Relaxed crystal structures

CsZnSbTe3 (Cmcm), relaxed in r2SCAN+rVV10:
{"group": "Cmcm", "cell": {"a": 4.397, "b": 16.52, "c": 11.628}, "sites": [["Cs", "4c", 0, 0.2588, 0.25], ["Zn", "4c", 0, 0.5475, 0.25], ["Sb", "4a", 0, 0, 0], ["Te", "4c", 0, 0.9497, 0.25], ["Te", "8f", 0, 0.375, 0.5511]]}

CsCuZrTe3 (Cmcm), relaxed in r2SCAN+rVV10:
{"group": "Cmcm", "cell": {"a": 4.137, "b": 16.927, "c": 10.933}, "sites": [["Cs", "4c", 0, 0.2536, 0.25], ["Cu", "4c", 0, 0.5327, 0.25], ["Zr", "4a", 0, 0, 0], ["Te", "4c", 0, 0.9392, 0.25], ["Te", "8f", 0, 0.3828, 0.5533]]}

CsThTe4 (Cmcm), relaxed in r2SCAN+rVV10:
{"group": "Cmcm", "cell": {"a": 4.456, "b": 36.433, "c": 6.051}, "sites": [["Cs", "4c", 0, 0.5758, 0.25], ["Th", "4c", 0, 0.2974, 0.25], ["Te", "4a", 0, 0, 0], ["Te", "4c", 0, 0.7345, 0.25], ["Te", "8f", 0, 0.1538, 0.9976]]}

BaThTe4 (Cmcm), relaxed in r2SCAN+rVV10:
{"group": "Cmcm", "cell": {"a": 4.472, "b": 31.755, "c": 6.257}, "sites": [["Ba", "4c", 0, 0.566, 0.25], ["Th", "4c", 0, 0.3036, 0.25], ["Te", "4a", 0, 0, 0], ["Te", "4c", 0, 0.7323, 0.25], ["Te", "8f", 0, 0.1417, 0.9982]]}

KTe (Cmcm), relaxed in r2SCAN+rVV10:
{"group": "Cmcm", "cell": {"a": 5.494, "b": 28.513, "c": 6.328}, "sites": [["K", "4c", 0, 0.1115, 0.25], ["K", "4c", 0, 0.4471, 0.25], ["K", "4c", 0, 0.7746, 0.25], ["Te", "4a", 0, 0, 0], ["Te", "8f", 0, 0.3338, 0.0281]]}

NaTe (P63/mmc), relaxed in r2SCAN+rVV10:
{"group": "P6_3/mmc", "cell": {"a": 4.885, "c": 6.133}, "sites": [["Na", "2c", "1/3", "2/3", 0.25], ["Te", "2a", 0, 0, 0]]}

NaTe (P63/mmc), relaxed in r2SCAN:
{"group": "P6_3/mmc", "cell": {"a": 4.935, "c": 6.145}, "sites": [["Na", "2c", "1/3", "2/3", 0.25], ["Te", "2a", 0, 0, 0]]}

Na3PoTe2 (Cmcm), relaxed in r2SCAN+rVV10:
{"group": "Cmcm", "cell": {"a": 4.884, "b": 25.471, "c": 6.281}, "sites": [["Na", "4c", 0, 0.1162, 0.25], ["Na", "4c", 0, 0.4391, 0.25], ["Na", "4c", 0, 0.778, 0.25], ["Po", "4a", 0, 0, 0], ["Te", "8f", 0, 0.332, -0.0003]]}

RbK2Te3 (Cmcm), relaxed in r2SCAN+rVV10:
{"group": "Cmcm", "cell": {"a": 5.601, "b": 29.085, "c": 6.221}, "sites": [["K", "4c", 0, 0.1121, 0.25], ["Rb", "4c", 0, 0.4428, 0.25], ["K", "4c", 0, 0.7786, 0.25], ["Te", "4a", 0, 0, 0], ["Te", "8f", 0, 0.3308, -0.0029]]}

KCuZrTe3 (Cmcm), relaxed in r2SCAN+rVV10:
{"group": "Cmcm", "cell": {"a": 4.116, "b": 15.458, "c": 10.89}, "sites": [["K", "4c", 0, 0.2486, 0.25], ["Cu", "4c", 0, 0.5329, 0.25], ["Zr", "4a", 0, 0, 0], ["Te", "4c", 0, 0.9299, 0.25], ["Te", "8f", 0, 0.3716, 0.5549]]}

KCuTiTe3 (Cmcm), relaxed in r2SCAN+rVV10:
{"group": "Cmcm", "cell": {"a": 3.971, "b": 15.544, "c": 10.629}, "sites": [["K", "4c", 0, 0.2461, 0.25], ["Cu", "4c", 0, 0.5361, 0.25], ["Ti", "4a", 0, 0, 0], ["Te", "4c", 0, 0.9319, 0.25], ["Te", "8f", 0, 0.3768, 0.5474]]}
